Relaxed structures: I41/amd Sn(110) on Pnma FeB(110)

4 cells of Sn(110) on 2 of FeB(110), with [001] along [1-10]; the film is strained by −1.4% and −2.6% in the plane and +1.7% along its normal. The learned potential PET-MAD placed the film on the substrate, for up to three pairs of terminations. DFT then relaxed up to 6 Å on each side of the interface, with the rest of the substrate held and the rest of the film rigid, and the same atoms of each slab alone.

The interface (B36Fe36Sn24), relaxed in r2SCAN+rVV10:
96
Lattice="0 6.2049 0 -8.1348 0 0 0 0 38.4" pbc="T T F"
B -7.669 3.312 7.455
B -3.602 3.312 7.455
Fe -5.617 2.619 7.824
Fe -1.55 2.619 7.824
Fe -6.585 5.035 8.189
Fe -2.518 5.035 8.189
B -4.533 4.342 8.558
B -0.466 4.342 8.558
B -6.567 0.894 8.742
B -2.499 0.894 8.742
Fe -4.551 0.202 9.111
Fe -0.484 0.202 9.111
Fe -7.651 2.617 9.476
Fe -3.584 2.617 9.476
B -5.635 1.924 9.845
B -1.568 1.924 9.845
B -7.669 4.682 10.029
B -3.602 4.682 10.029
Fe -5.617 3.989 10.397
Fe -1.55 3.989 10.397
Fe -6.585 0.2 10.763
Fe -2.518 0.2 10.763
B -4.533 5.712 11.132
B -0.466 5.712 11.132
B -6.567 2.265 11.316
B -2.499 2.265 11.316
Fe -4.551 1.572 11.684
Fe -0.484 1.572 11.684
Fe -7.651 3.987 12.05
Fe -3.584 3.987 12.05
B -5.635 3.295 12.419
B -1.568 3.295 12.419
B -7.669 6.052 12.602
B -3.602 6.052 12.602
Fe -5.617 5.359 12.971
Fe -1.55 5.359 12.971
Fe -6.585 1.57 13.337
Fe -2.518 1.57 13.337
B -4.533 0.877 13.706
B -0.466 0.877 13.706
B -6.573 3.635 13.89
B -2.504 3.636 13.891
Fe -4.563 2.944 14.262
Fe -0.496 2.942 14.265
Fe -7.652 5.36 14.624
Fe -3.585 5.358 14.624
B -5.65 4.67 14.991
B -1.581 4.672 14.994
B -7.661 1.222 15.175
B -3.595 1.22 15.172
Fe -5.617 0.536 15.532
Fe -1.546 0.537 15.536
Fe -6.597 2.943 15.927
Fe -2.529 2.94 15.924
B -4.507 2.246 16.289
B -0.438 2.249 16.296
B -6.579 5.012 16.489
B -2.513 5.01 16.494
Fe -4.551 4.325 16.782
Fe -0.483 4.325 16.79
Fe -7.639 0.52 17.18
Fe -3.566 0.523 17.176
B -5.663 6.061 17.559
B -1.593 6.052 17.569
B -3.575 2.549 17.871
B -7.646 2.551 17.884
Fe -5.603 1.902 18.01
Fe -1.533 1.888 18.019
Fe -6.59 4.299 18.435
Fe -2.528 4.292 18.445
B -4.59 3.611 18.77
B -0.507 3.598 18.801
Sn -4.49 5.879 19.639
Sn -0.383 5.825 19.678
Sn -2.104 2.625 20.531
Sn -6.068 2.692 20.529
Sn -3.993 0.731 22.473
Sn -0.015 2.553 22.641
Sn -4.044 3.854 22.563
Sn -8.11 5.646 22.72
Sn -6.142 1.059 24.616
Sn -2.181 2.835 24.704
Sn -6.171 4.178 24.687
Sn -2.134 5.951 24.683
Sn -0.14 0.655 26.774
Sn -4.207 2.207 26.774
Sn -0.14 3.758 26.774
Sn -4.207 5.309 26.774
Sn -2.18 1.412 28.939
Sn -6.247 2.963 28.939
Sn -2.18 4.515 28.939
Sn -6.247 6.066 28.939
Sn -4.221 0.664 30.971
Sn -0.153 2.215 30.971
Sn -4.221 3.766 30.971
Sn -0.153 5.317 30.971

The strained slab of I41/amd Sn(110) alone (Sn24), relaxed in r2SCAN+rVV10:
24
Lattice="0 6.2049 0 -8.1348 0 0 0 0 24" pbc="T T F"
Sn -6.583 0.578 6.759
Sn -2.515 2.13 6.759
Sn -6.584 3.681 6.758
Sn -2.516 5.232 6.759
Sn -4.368 0.716 8.71
Sn -0.301 2.266 8.71
Sn -4.369 3.819 8.709
Sn -0.301 5.368 8.71
Sn -2.335 0.421 10.976
Sn -6.402 1.971 10.976
Sn -2.335 3.524 10.976
Sn -6.402 5.073 10.976
Sn -0.179 0.766 13.022
Sn -4.246 2.317 13.022
Sn -0.179 3.868 13.022
Sn -4.246 5.419 13.022
Sn -2.219 1.523 15.187
Sn -6.286 3.074 15.187
Sn -2.219 4.625 15.187
Sn -6.286 6.176 15.187
Sn -4.26 0.774 17.218
Sn -0.192 2.325 17.218
Sn -4.26 3.877 17.218
Sn -0.192 5.428 17.218

The interface (B36Fe36Sn24), relaxed in r2SCAN+rVV10:
96
Lattice="0 6.2049 0 -8.1348 0 0 0 0 38.4" pbc="T T F"
Fe -7.651 1.247 7.615
Fe -3.584 1.247 7.615
B -5.635 0.554 7.984
B -1.568 0.554 7.984
B -7.669 3.312 8.167
B -3.602 3.312 8.167
Fe -5.617 2.619 8.536
Fe -1.55 2.619 8.536
Fe -6.585 5.035 8.902
Fe -2.518 5.035 8.902
B -4.533 4.342 9.27
B -0.466 4.342 9.27
B -6.567 0.894 9.454
B -2.499 0.894 9.454
Fe -4.551 0.202 9.823
Fe -0.484 0.202 9.823
Fe -7.651 2.617 10.188
Fe -3.584 2.617 10.188
B -5.635 1.924 10.557
B -1.568 1.924 10.557
B -7.669 4.682 10.741
B -3.602 4.682 10.741
Fe -5.617 3.989 11.11
Fe -1.55 3.989 11.11
Fe -6.585 0.2 11.475
Fe -2.518 0.2 11.475
B -4.533 5.712 11.844
B -0.466 5.712 11.844
B -6.567 2.265 12.028
B -2.499 2.265 12.028
Fe -4.551 1.572 12.397
Fe -0.484 1.572 12.397
Fe -7.651 3.987 12.762
Fe -3.584 3.987 12.762
B -5.635 3.295 13.131
B -1.568 3.295 13.131
B -7.669 6.052 13.315
B -3.602 6.052 13.315
Fe -5.617 5.359 13.684
Fe -1.55 5.359 13.684
Fe -6.601 1.579 14.04
Fe -2.533 1.578 14.038
B -4.545 0.881 14.409
B -0.478 0.879 14.411
B -6.571 3.642 14.595
B -2.502 3.645 14.595
Fe -4.56 2.944 14.978
Fe -0.494 2.945 14.975
Fe -7.65 5.354 15.333
Fe -3.584 5.356 15.332
B -5.633 4.658 15.715
B -1.567 4.663 15.721
B -7.678 1.215 15.883
B -3.613 1.215 15.88
Fe -5.636 0.539 16.214
Fe -1.562 0.539 16.215
Fe -6.595 2.925 16.615
Fe -2.531 2.931 16.611
B -4.536 2.246 17.016
B -0.462 2.254 17.006
B -6.557 5.01 17.186
B -2.496 5.012 17.199
Fe -4.542 4.301 17.529
Fe -0.479 4.31 17.551
Fe -3.573 0.487 17.85
Fe -7.623 0.478 17.872
B -5.555 6.047 18.219
B -1.516 6.052 18.232
B -7.675 2.55 18.471
B -3.606 2.519 18.478
Fe -5.631 1.822 18.734
Fe -1.559 1.836 18.684
Sn -2.561 4.268 19.72
Sn -6.578 4.356 19.664
Sn -3.337 0.979 20.513
Sn -7.768 1.213 20.523
Sn -5.449 1.93 22.334
Sn -1.295 3.009 22.451
Sn -5.443 4.992 22.525
Sn -1.246 6.027 22.624
Sn -7.43 1.012 24.613
Sn -3.372 2.431 24.578
Sn -7.432 4.072 24.558
Sn -3.391 5.545 24.63
Sn -5.404 0.164 26.677
Sn -1.337 1.716 26.677
Sn -5.404 3.267 26.677
Sn -1.337 4.818 26.677
Sn -3.365 0.921 28.842
Sn -7.432 2.473 28.842
Sn -3.365 4.024 28.842
Sn -7.432 5.575 28.842
Sn -1.324 0.173 30.874
Sn -5.391 1.724 30.874
Sn -1.324 3.275 30.874
Sn -5.391 4.826 30.874
